Relaxed point defects in PbMg39O40 (Fmmm)

Each is one defect in a periodic cell, named by the atoms that it adds and removes. Nearby atoms may have rearranged, and its site needn't be the most stable one. Unless it was free, the lattice is the bulk crystal's, which may come from another functional.

Pb in place of one O atom (Mg78O79Pb3, charge -2), loosely relaxed in r2SCAN:
160
Lattice="-2.9975 0 -8.4822 11.99 0 0 2.9975 -15.0129 0" pbc="T T T"
O 7.574 -13.267 -8.458
Mg 5.985 -11.893 -8.468
O 7.488 -10.405 -8.481
O 4.488 -4.613 -8.476
Mg 2.981 -3.119 -8.463
O 4.571 -1.749 -8.455
Mg 2.882 -15.005 -8.44
Mg 8.957 -15.01 -8.42
Pb 2.93 0.001 -8.445
Mg 1.623 -13.084 -6.494
Mg -1.389 -1.921 -6.507
O 3.3 -15.004 -6.446
Mg 10.355 -13.273 -6.418
O 6.018 -11.923 -6.374
O 3.061 -11.822 -6.354
O 12.009 -11.738 -6.385
Mg 4.514 -10.437 -6.354
Mg 10.5 -10.405 -6.351
O 6.004 -8.978 -6.356
O 8.995 -8.976 -6.359
O 0.01 -8.919 -6.358
O 3.016 -8.932 -6.36
Mg 1.509 -7.482 -6.353
Mg 4.505 -7.498 -6.355
Mg 7.5 -7.525 -6.358
Mg 10.5 -7.516 -6.356
O 0.014 -6.056 -6.358
O 5.998 -6.057 -6.358
O 8.995 -6.1 -6.357
O 3.009 -6.024 -6.354
Mg 7.499 -4.617 -6.35
O 9.005 -3.275 -6.383
O 3.017 -3.082 -6.37
Mg 7.365 -1.744 -6.414
O 5.819 0.001 -6.391
Mg 7.466 -13.453 -6.3
Mg 4.529 -13.428 -6.298
O 8.963 -11.886 -6.303
Mg 7.503 -10.457 -6.349
Mg 1.515 -10.353 -6.344
Mg 10.502 -4.653 -6.343
Mg 1.512 -4.56 -6.349
Mg 4.502 -4.557 -6.346
O 0.053 -3.173 -6.346
O 5.966 -3.131 -6.302
Mg 1.527 -1.573 -6.296
Mg 4.469 -1.557 -6.3
O 6.045 -15.01 -6.108
Pb 9.18 -0.005 -6.134
Mg 2.649 -15.007 -4.485
O 4.595 -13.315 -4.279
Mg 12.001 -11.98 -4.26
Mg 8.998 -3.047 -4.252
O 1.587 -1.684 -4.276
Mg 5.923 0.002 -4.307
Mg 5.881 -15.007 -4.166
O 7.499 -13.429 -4.219
Mg 8.986 -11.952 -4.193
Mg 3.051 -11.919 -4.21
Mg 6.025 -11.933 -4.246
O 1.52 -10.387 -4.237
O 4.516 -10.408 -4.239
O 7.505 -10.44 -4.238
O 10.486 -10.437 -4.236
Mg 3.009 -8.965 -4.233
Mg 6.003 -8.978 -4.232
Mg 9 -8.984 -4.242
Mg 12 -8.981 -4.235
O 1.512 -7.493 -4.236
O 4.507 -7.496 -4.239
O 7.497 -7.515 -4.24
O 10.496 -7.518 -4.236
Mg 0.01 -6.038 -4.231
Mg 3.005 -6.026 -4.229
Mg 6.001 -6.034 -4.241
Mg 8.998 -6.038 -4.236
O 1.515 -4.592 -4.237
O 4.506 -4.571 -4.238
O 7.486 -4.588 -4.235
O 10.502 -4.618 -4.234
Mg 0.042 -3.079 -4.205
Mg 3.02 -3.071 -4.244
Mg 5.981 -3.065 -4.193
O 4.497 -1.581 -4.22
O 10.406 -13.39 -4.081
O 1.58 -13.233 -4.132
O 10.549 -1.763 -4.106
O 7.404 -1.641 -4.079
Mg 8.637 -0.035 -3.82
O 3.217 -14.997 -2.659
O 5.978 -0.004 -2.313
Mg 4.496 -13.447 -2.218
O 6.027 -11.888 -2.177
O 3.025 -3.118 -2.177
Mg 1.493 -1.551 -2.216
O 6.036 -15.009 -2.089
Mg 7.461 -13.445 -2.148
Mg 13.504 -13.379 -2.139
O 3.024 -11.885 -2.095
O 8.976 -11.911 -2.082
O 11.967 -11.89 -2.136
Mg 1.503 -10.45 -2.138
Mg 4.512 -10.45 -2.126
Mg 7.502 -10.448 -2.131
Mg 10.497 -10.447 -2.142
O 3.012 -8.957 -2.122
O 6.008 -8.96 -2.121
O 8.997 -8.975 -2.128
O 11.991 -8.963 -2.124
Mg 1.507 -7.504 -2.123
Mg 4.506 -7.504 -2.122
Mg 7.501 -7.508 -2.127
Mg 10.497 -7.508 -2.128
O 8.99 -6.056 -2.123
O 3.012 -6.045 -2.12
O 6.002 -6.041 -2.126
O 11.997 -6.05 -2.121
Mg 1.511 -4.557 -2.127
Mg 4.501 -4.563 -2.129
Mg 7.494 -4.571 -2.137
Mg 10.489 -4.564 -2.134
O 0.02 -3.121 -2.094
O 5.972 -3.105 -2.078
O 8.961 -3.13 -2.127
Mg 4.459 -1.565 -2.148
Mg 10.492 -1.639 -2.12
Mg 10.452 -13.366 -2.049
Mg 7.442 -1.659 -2.041
O 8.953 -0.003 -1.952
Pb 11.859 -0.005 -0.214
O 4.638 -13.228 -0.107
Mg 6.026 -11.837 -0.079
Mg 3.027 -3.17 -0.082
O 1.64 -1.782 -0.108
O 7.409 -13.238 -0.02
O 13.33 -13.173 -0.014
Mg 2.998 -11.888 -0.016
Mg 11.954 -11.829 -0.024
O 4.521 -10.381 -0.006
O 7.51 -10.39 -0.005
O 13.481 -10.38 -0.006
Mg 3.004 -8.967 -0.006
Mg 6.006 -8.952 -0.001
Mg 9.002 -8.97 -0.006
Mg 11.997 -8.958 -0.008
O 1.506 -7.504 -0.003
O 4.509 -7.497 -0.001
O 7.502 -7.504 0
O 10.494 -7.518 -0.002
Mg 3.006 -6.054 -0.001
Mg 8.997 -6.061 -0.005
Mg 6.001 -6.041 -0.002
Mg 11.995 -6.047 -0.006
O 1.518 -4.623 -0.005
O 4.509 -4.615 -0.002
O 10.479 -4.64 -0.003
Mg 8.951 -3.188 -0.016
Mg 11.985 -3.127 -0.017
O 4.408 -1.768 -0.016
O 10.328 -1.844 -0.005

Pb in place of one O atom (Mg78O79Pb3, charge +3, atomic moments summing to 0.7 μB), loosely relaxed in r2SCAN:
160
Lattice="-2.9975 0 -8.4822 11.99 0 0 2.9975 -15.0129 0" pbc="T T T"
O 4.344 -13.336 -8.451
Mg 5.981 -11.884 -8.472
Mg 2.985 -3.127 -8.472
O 1.347 -1.676 -8.45
O 7.627 -13.303 -8.416
O 4.63 -1.709 -8.416
Mg 5.979 0.001 -8.392
Mg 1.693 -13.13 -6.458
Mg -1.304 -1.878 -6.458
O 2.786 -15.011 -6.404
Mg 10.304 -13.114 -6.426
O 5.984 -11.958 -6.365
O 11.997 -11.902 -6.392
Mg 1.507 -10.366 -6.359
Mg 4.504 -10.421 -6.361
Mg 7.476 -10.418 -6.359
Mg 10.48 -10.361 -6.358
O -0.001 -8.967 -6.364
O 2.998 -8.965 -6.365
O 5.99 -8.988 -6.364
O 8.985 -8.964 -6.367
Mg 1.5 -7.493 -6.364
Mg 4.493 -7.508 -6.364
Mg 7.486 -7.519 -6.365
Mg 10.488 -7.503 -6.364
O 5.988 -6.052 -6.367
O 0.002 -6.041 -6.365
O 2.994 -6.025 -6.363
O 8.99 -6.041 -6.365
Mg 7.481 -4.653 -6.358
Mg 1.508 -4.587 -6.361
Mg 4.48 -4.597 -6.359
Mg 10.499 -4.64 -6.359
O 2.987 -3.054 -6.364
O 9.001 -3.108 -6.392
Mg 7.308 -1.897 -6.425
O 6.209 0.001 -6.382
Mg 4.521 -13.398 -6.326
Mg 7.45 -13.382 -6.319
O 3.066 -11.866 -6.331
O 8.919 -11.856 -6.324
O 5.923 -3.157 -6.324
O 0.069 -3.143 -6.331
Mg 1.525 -1.612 -6.327
Mg 4.453 -1.63 -6.32
O 2.984 0.001 -6.158
Pb 8.994 0.001 -6.038
O 4.462 -13.48 -4.259
O 7.504 -13.468 -4.269
Mg 5.999 -11.925 -4.261
Mg 11.981 -11.934 -4.254
O 10.482 -10.479 -4.251
O 7.485 -4.532 -4.252
Mg 3.004 -3.086 -4.261
Mg 8.984 -3.078 -4.254
O 1.465 -1.531 -4.259
O 4.507 -1.544 -4.269
Mg -0.033 0.001 -4.313
Mg 6.015 0.001 -4.317
O 1.466 -13.495 -4.214
O 10.531 -13.484 -4.241
Mg 3.02 -11.915 -4.217
Mg 8.961 -11.92 -4.207
O 1.498 -10.481 -4.249
O 4.499 -10.467 -4.237
O 7.487 -10.464 -4.239
Mg 3.001 -8.968 -4.244
Mg 5.992 -8.973 -4.239
Mg 8.982 -8.97 -4.245
Mg 11.986 -8.97 -4.24
O 1.497 -7.508 -4.244
O 4.492 -7.507 -4.245
O 7.489 -7.503 -4.248
O 10.489 -7.504 -4.247
Mg 0.004 -6.041 -4.244
Mg 2.997 -6.039 -4.239
Mg 5.985 -6.044 -4.245
Mg 8.986 -6.041 -4.24
O 1.503 -4.544 -4.237
O 4.49 -4.548 -4.238
O 10.491 -4.53 -4.249
Mg 0.024 -3.095 -4.217
Mg 5.964 -3.092 -4.207
O 7.534 -1.528 -4.24
O 10.459 -1.516 -4.213
Mg 2.997 0.001 -4.193
Mg 8.969 0 -3.677
O 6.026 0 -2.358
O -0.019 0.001 -2.275
Mg 4.561 -13.386 -2.205
Mg 7.483 -13.448 -2.181
O 6.007 -11.952 -2.18
O 11.969 -11.943 -2.154
O 3.01 -3.06 -2.18
O 8.971 -3.069 -2.154
Mg 1.565 -1.625 -2.204
Mg 4.486 -1.564 -2.181
Mg 10.46 -13.387 -2.074
Mg 13.453 -13.32 -2.115
O 3 -11.971 -2.128
O 8.982 -11.986 -2.106
Mg 1.49 -10.418 -2.143
Mg 4.504 -10.429 -2.143
Mg 7.49 -10.439 -2.14
Mg 10.481 -10.434 -2.139
O 2.995 -8.989 -2.13
O 5.992 -8.981 -2.127
O 8.989 -8.99 -2.139
O 11.985 -8.982 -2.134
Mg 1.498 -7.503 -2.131
Mg 4.496 -7.504 -2.131
Mg 7.489 -7.507 -2.134
Mg 10.485 -7.509 -2.134
O 2.996 -6.03 -2.126
O 5.992 -6.022 -2.137
O 8.987 -6.029 -2.135
O 11.987 -6.022 -2.132
Mg 1.506 -4.582 -2.143
Mg 4.494 -4.572 -2.139
Mg 7.484 -4.579 -2.139
Mg 10.481 -4.593 -2.143
O 0.003 -3.04 -2.128
O 5.984 -3.026 -2.106
Mg 10.456 -1.691 -2.115
Mg 7.463 -1.625 -2.074
O 2.989 0.001 -2.113
O 9.012 0.001 -1.859
Pb -0.005 0.001 -0.206
O 4.586 -13.324 -0.059
Mg 6.022 -11.846 -0.078
Mg 3.025 -3.164 -0.077
O 1.59 -1.686 -0.06
O 13.408 -13.286 -0.015
Mg 3.001 -11.85 -0.034
Mg 11.958 -11.826 -0.039
O 4.503 -10.443 -0.011
O 7.499 -10.437 -0.019
O 10.473 -10.429 -0.016
O 13.482 -10.432 -0.008
Mg 2.996 -8.954 -0.016
Mg 5.999 -8.954 -0.012
Mg 8.987 -8.965 -0.017
Mg 11.979 -8.951 -0.013
O 1.496 -7.503 -0.01
O 4.495 -7.506 -0.008
O 7.491 -7.508 -0.011
O 10.486 -7.505 -0.012
Mg 3.002 -6.054 -0.012
Mg 8.981 -6.063 -0.013
Mg 11.987 -6.056 -0.016
Mg 5.992 -6.048 -0.016
O 1.505 -4.567 -0.011
O 4.502 -4.574 -0.018
O 7.477 -4.583 -0.015
O 10.484 -4.579 -0.009
Mg 8.961 -3.185 -0.039
Mg 11.994 -3.16 -0.034
O 10.411 -1.725 -0.015
Mg 3.004 0.001 -0.02
Pb 5.988 0 -0.013

Pb in place of one O atom (Mg78O79Pb3, charge +1, atomic moments summing to 0.7 μB), loosely relaxed in r2SCAN:
160
Lattice="-2.9975 0 -8.4822 11.99 0 0 2.9975 -15.0129 0" pbc="T T T"
Mg 3.012 -15.011 -8.478
O 7.605 -13.278 -8.466
Mg 5.983 -11.899 -8.475
Mg 2.987 -3.113 -8.474
O 4.607 -1.735 -8.466
Pb 3.001 0.001 -8.479
Mg 5.981 0 -8.415
O 3.074 -15.011 -6.402
Mg 1.645 -13.148 -6.418
Mg 10.349 -13.131 -6.403
O 5.986 -11.969 -6.365
O 11.992 -11.779 -6.385
Mg 1.499 -10.365 -6.357
Mg 4.503 -10.443 -6.359
Mg 7.479 -10.445 -6.358
Mg 10.488 -10.365 -6.356
O 2.999 -8.959 -6.363
O 5.99 -8.992 -6.362
O 8.985 -8.972 -6.367
O 0 -8.932 -6.363
Mg 1.498 -7.483 -6.361
Mg 4.493 -7.508 -6.363
Mg 7.488 -7.529 -6.364
Mg 10.488 -7.504 -6.363
O 5.988 -6.058 -6.366
O 8.989 -6.077 -6.364
O 0.002 -6.034 -6.364
O 2.995 -6.022 -6.361
Mg 7.489 -4.653 -6.357
Mg 1.507 -4.562 -6.358
Mg 4.482 -4.574 -6.358
Mg 10.491 -4.639 -6.357
O 8.993 -3.231 -6.386
O 2.99 -3.042 -6.365
Mg -1.35 -1.859 -6.418
Mg 7.351 -1.883 -6.402
O 5.895 -0.001 -6.391
Mg 4.509 -13.448 -6.321
Mg 7.47 -13.443 -6.317
O 3.049 -11.872 -6.333
O 8.935 -11.867 -6.328
O 5.938 -3.151 -6.328
O 0.054 -3.133 -6.332
Mg 1.513 -1.56 -6.321
Mg 4.473 -1.571 -6.317
Pb 11.98 -15.011 -6.199
O 2.983 0.001 -6.131
Mg 2.971 -15.011 -4.33
Mg 6.001 -11.946 -4.263
Mg 11.979 -11.937 -4.26
Mg 3.005 -3.065 -4.262
Mg 8.981 -3.074 -4.261
Mg 6.01 0 -4.322
O 4.484 -13.458 -4.235
O 7.488 -13.452 -4.241
O 1.513 -13.439 -4.166
O 10.478 -13.431 -4.176
Mg 3.016 -11.928 -4.21
Mg 8.966 -11.937 -4.203
O 1.504 -10.453 -4.241
O 4.499 -10.46 -4.24
O 7.487 -10.46 -4.242
O 10.478 -10.453 -4.244
Mg 3.001 -8.971 -4.243
Mg 5.992 -8.982 -4.241
Mg 8.983 -8.978 -4.245
Mg 11.987 -8.969 -4.238
O 1.5 -7.499 -4.242
O 4.494 -7.507 -4.245
O 7.487 -7.512 -4.245
O 10.488 -7.504 -4.243
Mg 0.002 -6.033 -4.243
Mg 2.998 -6.029 -4.24
Mg 5.987 -6.04 -4.245
Mg 8.986 -6.042 -4.239
O 4.491 -4.555 -4.242
O 7.479 -4.561 -4.245
O 10.495 -4.554 -4.241
O 1.503 -4.548 -4.239
Mg 0.019 -3.079 -4.21
Mg 5.969 -3.078 -4.203
O 1.487 -1.551 -4.234
O 4.49 -1.561 -4.242
O 7.48 -1.582 -4.176
O 10.506 -1.569 -4.165
Mg 3.001 0.001 -4.177
Mg 8.974 0.001 -3.793
O 3.005 -15.01 -2.299
O 5.992 -0.001 -2.342
Mg 4.568 -13.382 -2.193
Mg 7.483 -13.447 -2.166
O 6.009 -11.928 -2.179
O 11.969 -11.911 -2.16
O 3.013 -3.083 -2.179
O 8.971 -3.101 -2.159
Mg 1.572 -1.628 -2.193
Mg 4.487 -1.565 -2.167
Mg 10.459 -13.391 -2.097
Mg 13.445 -13.316 -2.129
O 8.975 -11.957 -2.103
O 3.007 -11.944 -2.117
Mg 1.491 -10.423 -2.14
Mg 4.504 -10.436 -2.139
Mg 7.491 -10.449 -2.138
Mg 10.48 -10.441 -2.139
O 2.998 -8.978 -2.13
O 5.993 -8.977 -2.128
O 8.986 -8.985 -2.134
O 11.985 -8.971 -2.131
Mg 1.498 -7.501 -2.131
Mg 4.497 -7.502 -2.13
Mg 7.488 -7.51 -2.132
Mg 10.485 -7.51 -2.132
O 2.999 -6.033 -2.128
O 5.99 -6.03 -2.133
O 8.985 -6.042 -2.131
O 11.988 -6.029 -2.13
Mg 1.506 -4.572 -2.139
Mg 4.496 -4.563 -2.138
Mg 7.483 -4.574 -2.139
Mg 10.482 -4.588 -2.14
O 0.009 -3.064 -2.117
O 5.979 -3.056 -2.103
Mg 10.446 -1.694 -2.128
Mg 7.462 -1.622 -2.097
O 2.991 0.001 -2.103
O 8.998 0 -1.932
Pb 0 0.002 -0.234
O 4.609 -13.3 -0.088
O 13.383 -13.269 -0.059
Mg 6.02 -11.853 -0.063
Mg 3.023 -3.156 -0.063
O 1.613 -1.708 -0.088
O 10.385 -1.743 -0.058
O 7.367 -13.311 -0.005
Mg 3.002 -11.859 -0.019
Mg 11.96 -11.835 -0.039
O 4.507 -10.422 -0.014
O 7.496 -10.428 -0.011
O 10.475 -10.421 -0.011
O 13.479 -10.414 -0.015
Mg 2.997 -8.954 -0.013
Mg 5.998 -8.957 -0.009
Mg 8.987 -8.973 -0.012
Mg 11.98 -8.956 -0.011
O 1.497 -7.502 -0.011
O 4.498 -7.501 -0.008
O 7.49 -7.509 -0.007
O 10.484 -7.511 -0.011
Mg 8.982 -6.061 -0.01
Mg 11.986 -6.054 -0.014
Mg 3.002 -6.048 -0.01
Mg 5.992 -6.041 -0.011
O 1.509 -4.585 -0.015
O 4.501 -4.582 -0.011
O 7.479 -4.594 -0.01
O 10.48 -4.598 -0.014
Mg 8.963 -3.178 -0.038
Mg 11.994 -3.151 -0.018
O 4.372 -1.7 -0.006

Pb in place of one O atom (Mg78O79Pb3, charge -1, atomic moments summing to 0.7 μB), loosely relaxed in r2SCAN:
160
Lattice="-2.9975 0 -8.4822 11.99 0 0 2.9975 -15.0129 0" pbc="T T T"
Mg 2.968 -15.01 -8.459
O 7.584 -13.257 -8.469
Mg 5.985 -11.901 -8.473
Mg 2.987 -3.111 -8.472
O 4.585 -1.758 -8.468
Pb 2.996 0 -8.466
Mg 6.014 -0.001 -8.399
Mg 1.648 -13.165 -6.455
Mg -1.349 -1.838 -6.457
O 3.226 -15.01 -6.427
Mg 10.344 -13.203 -6.421
O 5.997 -11.951 -6.365
O 11.996 -11.76 -6.383
Mg 4.505 -10.448 -6.351
Mg 10.493 -10.388 -6.351
O 5.995 -8.987 -6.356
O 8.989 -8.972 -6.361
O 0.004 -8.923 -6.358
O 3.005 -8.949 -6.358
Mg 1.502 -7.484 -6.354
Mg 4.497 -7.505 -6.355
Mg 7.494 -7.527 -6.358
Mg 10.493 -7.507 -6.356
O 5.992 -6.059 -6.36
O 8.992 -6.087 -6.358
O 0.007 -6.039 -6.358
O 3 -6.023 -6.355
Mg 7.495 -4.63 -6.351
O 8.997 -3.251 -6.381
O 3.001 -3.06 -6.363
Mg 7.35 -1.811 -6.419
O 5.792 -0.001 -6.391
Mg 7.466 -13.454 -6.305
Mg 4.53 -13.45 -6.314
O 3.051 -11.86 -6.334
O 8.947 -11.874 -6.314
Mg 7.489 -10.456 -6.35
Mg 1.504 -10.375 -6.349
Mg 1.508 -4.555 -6.349
Mg 4.491 -4.562 -6.349
Mg 10.495 -4.628 -6.349
O 0.054 -3.143 -6.332
O 5.951 -3.144 -6.313
Mg 1.532 -1.557 -6.315
Mg 4.469 -1.558 -6.305
Pb 12.031 -15.006 -6.171
O 3.007 0.001 -6.118
Mg 2.902 -15.008 -4.402
O 4.525 -13.412 -4.251
Mg 6.003 -11.954 -4.25
Mg 11.987 -11.971 -4.264
Mg 8.991 -3.045 -4.262
O 1.527 -1.597 -4.25
Mg 6.024 0 -4.322
Mg 5.981 -15.011 -4.17
O 7.486 -13.44 -4.225
Mg 3.018 -11.937 -4.207
Mg 8.976 -11.949 -4.195
O 7.491 -10.45 -4.239
O 1.51 -10.425 -4.237
O 4.505 -10.442 -4.238
O 10.481 -10.438 -4.238
Mg 3.002 -8.974 -4.236
Mg 5.996 -8.985 -4.234
Mg 8.991 -8.983 -4.241
Mg 11.992 -8.979 -4.235
O 1.505 -7.495 -4.237
O 4.499 -7.503 -4.24
O 7.491 -7.514 -4.24
O 10.492 -7.508 -4.237
Mg 0.005 -6.03 -4.235
Mg 3 -6.025 -4.232
Mg 5.994 -6.035 -4.242
Mg 8.993 -6.035 -4.236
O 1.508 -4.563 -4.236
O 4.496 -4.564 -4.239
O 7.483 -4.579 -4.239
O 10.501 -4.582 -4.236
Mg 0.02 -3.068 -4.205
Mg 3.005 -3.056 -4.25
Mg 5.979 -3.066 -4.195
O 4.49 -1.574 -4.226
O 1.539 -13.353 -4.14
O 10.439 -13.389 -4.112
O 10.527 -1.654 -4.133
O 7.443 -1.628 -4.11
Mg 8.915 -0.013 -3.796
O 3.074 -15.008 -2.473
O 5.978 -0.002 -2.327
Mg 4.532 -13.425 -2.192
Mg 7.479 -13.45 -2.156
O 6.013 -11.915 -2.178
O 3.016 -3.095 -2.178
Mg 1.534 -1.583 -2.191
Mg 4.482 -1.562 -2.156
Mg 10.465 -13.381 -2.081
Mg 13.483 -13.349 -2.122
O 3.017 -11.914 -2.106
O 8.972 -11.93 -2.089
O 11.973 -11.894 -2.15
Mg 4.505 -10.451 -2.129
Mg 7.494 -10.455 -2.135
Mg 1.496 -10.44 -2.135
Mg 10.488 -10.448 -2.141
O 3.004 -8.967 -2.124
O 5.999 -8.97 -2.122
O 8.989 -8.98 -2.128
O 11.988 -8.964 -2.125
Mg 1.502 -7.502 -2.124
Mg 4.5 -7.504 -2.124
Mg 7.494 -7.51 -2.128
Mg 10.491 -7.508 -2.128
O 3.004 -6.036 -2.122
O 5.995 -6.037 -2.127
O 8.988 -6.05 -2.125
O 11.993 -6.038 -2.124
Mg 1.507 -4.557 -2.128
Mg 4.498 -4.558 -2.134
Mg 7.49 -4.568 -2.139
Mg 10.487 -4.571 -2.134
O 0.018 -3.094 -2.105
O 5.975 -3.085 -2.089
O 8.974 -3.121 -2.148
Mg 10.484 -1.663 -2.116
Mg 7.464 -1.634 -2.076
O 3.014 0.002 -2.096
O 8.984 -0.001 -1.921
Pb -0.028 0.001 -0.218
O 4.638 -13.245 -0.093
Mg 6.027 -11.848 -0.064
Mg 3.03 -3.159 -0.065
O 1.643 -1.764 -0.093
O 7.396 -13.283 -0.016
O 13.351 -13.207 -0.048
Mg 3.004 -11.882 -0.007
Mg 11.958 -11.83 -0.034
O 4.513 -10.399 -0.007
O 7.502 -10.411 -0.003
O 10.478 -10.408 -0.002
O 13.481 -10.391 -0.008
Mg 3 -8.963 -0.006
Mg 6 -8.958 -0.002
Mg 8.993 -8.974 -0.007
Mg 11.989 -8.958 -0.006
O 1.501 -7.501 -0.005
O 4.502 -7.497 -0.002
O 7.494 -7.508 -0.001
O 10.489 -7.514 -0.004
Mg 8.99 -6.06 -0.005
Mg 3.003 -6.048 -0.002
Mg 5.996 -6.04 -0.004
Mg 11.991 -6.047 -0.006
O 1.514 -4.606 -0.007
O 4.506 -4.597 -0.003
O 7.481 -4.608 0.001
O 10.482 -4.623 -0.006
Mg 8.96 -3.184 -0.031
Mg 11.997 -3.127 -0.006
O 10.353 -1.808 -0.045
O 4.4 -1.728 -0.017
